Relaxed structures: Pa-3 CoS2(100) on Fm-3m Pd(100)

1 cell of CoS2(100) on 4 of Pd(100), with [001] along [011]; the film is strained by +0.1% and +0.1% in the plane and −0.1% along its normal. The learned potential PET-MAD placed the film on the substrate, for up to three pairs of terminations. DFT then relaxed up to 6 Å on each side of the interface, with the rest of the substrate held and the rest of the film rigid, and the same atoms of each slab alone.

The interface (10 Co, 24 Pd and 20 S atoms), relaxed in r2SCAN+rVV10:
54
Lattice="5.5115 0 0 0 5.5115 0 0 0 38.4" pbc="T T F"
Pd 1.38 1.379 7.367
Pd 4.136 1.379 7.367
Pd 1.38 4.134 7.367
Pd 4.136 4.134 7.367
Pd 0.001 0 9.287
Pd 2.757 0 9.287
Pd 0.001 2.756 9.287
Pd 2.757 2.756 9.287
Pd 1.379 1.379 11.219
Pd 4.135 1.379 11.219
Pd 1.379 4.135 11.219
Pd 4.135 4.135 11.219
Pd 0.007 0.006 13.152
Pd 0.007 2.759 13.155
Pd 2.763 2.752 13.152
Pd 2.763 5.51 13.155
Pd 1.393 1.357 15.103
Pd 4.149 1.399 15.102
Pd 1.382 4.125 15.089
Pd 4.138 4.143 15.089
Pd 0.028 0.089 17.031
Pd 2.783 2.667 17.03
Pd 5.509 2.814 17.126
Pd 2.755 5.454 17.127
S 1.581 3.41 18.838
S 4.339 4.838 18.834
Co 3.67 2.772 19.553
Co 0.914 5.476 19.554
S 3.038 0.643 20.057
S 0.283 2.093 20.058
S 3.062 3.37 21.615
S 0.305 4.877 21.614
Co 3.658 0.002 22.212
Co 0.903 2.734 22.212
S 1.517 0.599 22.821
S 4.273 2.136 22.821
S 1.514 3.35 24.36
S 4.27 4.897 24.36
Co 3.665 2.745 24.963
Co 0.909 5.501 24.963
S 3.061 0.594 25.566
S 0.305 2.141 25.566
S 3.061 3.35 27.108
S 0.305 4.897 27.108
Co 0.909 2.745 27.711
Co 3.665 5.501 27.711
S 1.514 0.594 28.314
S 4.27 2.141 28.314
S 1.514 3.35 29.857
S 4.27 4.897 29.857
Co 3.665 2.745 30.46
Co 0.909 5.501 30.46
S 3.061 0.594 31.062
S 0.305 2.141 31.062

The strained slab of Pa-3 CoS2(100) alone (10 Co and 20 S atoms), relaxed in r2SCAN+rVV10:
30
Lattice="5.5115 0 0 0 5.5115 0 0 0 25.6" pbc="T T F"
S 1.603 3.383 6.624
S 4.358 4.862 6.625
Co 3.664 2.794 7.34
Co 0.908 5.451 7.341
S 0.311 2.131 7.75
S 3.065 0.603 7.75
S 3.062 3.361 9.46
S 0.306 4.884 9.461
Co 0.914 2.74 10.038
Co 3.669 5.505 10.038
S 1.53 0.601 10.637
S 4.286 2.133 10.637
S 1.534 3.349 12.197
S 4.29 4.896 12.197
Co 3.686 2.745 12.8
Co 0.93 5.5 12.8
S 3.081 0.593 13.403
S 0.325 2.14 13.403
S 3.081 3.349 14.945
S 0.325 4.896 14.945
Co 0.93 2.745 15.548
Co 3.686 5.5 15.548
S 1.534 0.593 16.151
S 4.29 2.14 16.151
S 1.534 3.349 17.694
S 4.29 4.896 17.694
Co 3.686 2.745 18.297
Co 0.93 5.5 18.297
S 3.081 0.593 18.899
S 0.325 2.14 18.899
